Relaxed structures: GaAs/In0.375Al0.125Ga0.5As0.5625P0.4375 on GaAs(001)

Each layer is strained to the substrate's lattice, and an alloy is one quasirandom cell.

A superlattice of the two layers (Al3As38Ga36In9P10), relaxed in r2SCAN:
96
Lattice="7.9917 0 0 0 7.9917 0 0 0 34.3282" pbc="T T T"
Ga 0.06 3.998 0.648
Ga 0.053 0.003 0.67
Ga 3.952 4.003 0.719
Ga 3.965 7.988 0.77
As 6.017 3.998 2.048
As 6.026 0.002 2.08
As 1.982 0 2.171
As 1.987 4 2.153
Ga 6.01 2.006 3.49
Ga 6.012 5.989 3.491
Ga 1.991 2.003 3.555
Ga 1.99 5.993 3.559
As 4.015 2.002 4.924
As 7.98 2.003 4.945
As 4.016 5.993 4.924
As 7.98 5.992 4.948
Ga 4.007 0.002 6.341
Ga 4.006 3.997 6.343
Ga 7.987 0.002 6.353
Ga 7.987 3.997 6.354
As 2.002 0.002 7.756
As 5.994 0.002 7.766
As 2.001 3.997 7.752
As 5.996 3.997 7.762
Ga 1.998 2.003 9.172
Ga 5.996 2.002 9.171
Ga 1.997 5.991 9.172
Ga 5.996 5.992 9.17
As 4.001 2.009 10.577
As 7.987 2.001 10.591
As 4.001 5.984 10.576
As 7.987 5.992 10.591
Ga 4.002 0 11.962
Ga 7.984 0.001 12.004
Ga 4.006 3.997 12.007
Ga 7.98 3.996 12.014
As 2.02 0 13.368
As 5.969 -0.001 13.407
As 2.001 3.996 13.402
As 5.988 3.996 13.457
Ga 2.015 1.984 14.787
Ga 2.014 6.007 14.788
Ga 5.968 1.973 14.856
Ga 5.968 6.018 14.858
As 0.031 1.912 16.183
As 0.032 6.079 16.183
As 3.954 1.991 16.274
As 3.952 5.999 16.275
Ga 0.088 0 17.678
Ga 3.91 0 17.711
In 0.054 3.995 17.707
Ga 3.936 3.993 17.691
As 6.007 7.987 18.963
As 5.886 3.998 19.099
P 1.986 7.982 19.149
As 2.101 3.995 19.304
Ga 1.991 1.9 20.603
In 6 1.95 20.64
Al 1.99 6.08 20.618
In 5.988 6.039 20.653
P 0.11 1.974 22.019
P 0.106 6.012 22.023
As 3.892 1.871 22.138
As 3.882 6.122 22.163
In 0.082 3.991 23.539
In 3.933 3.983 23.631
In 0.027 7.991 23.592
Ga 3.96 0.015 23.69
P 5.905 0.004 25.046
P 2.077 0.004 25.088
P 1.977 3.984 25.199
As 6.026 3.982 25.161
Ga 1.982 1.957 26.443
Ga 2.024 6.023 26.414
Al 5.96 6.074 26.448
Ga 6.004 1.904 26.49
P 0.027 1.869 27.767
As 0.02 6.129 27.769
As 3.959 1.98 27.894
As 3.964 6.011 27.896
In 0.036 3.957 29.18
Ga 0.089 0.05 29.265
Ga 3.902 0.005 29.343
Ga 3.941 3.993 29.295
As 6.017 0.013 30.57
As 5.924 3.992 30.652
P 1.966 0.013 30.764
As 2.042 3.995 30.832
Ga 1.964 1.944 32.192
In 6.026 1.976 32.232
In 6.039 6.024 32.215
Al 1.954 6.058 32.178
P 0.111 1.989 33.667
As 3.892 1.974 33.69
P 0.114 6.008 33.666
As 3.891 6.023 33.667
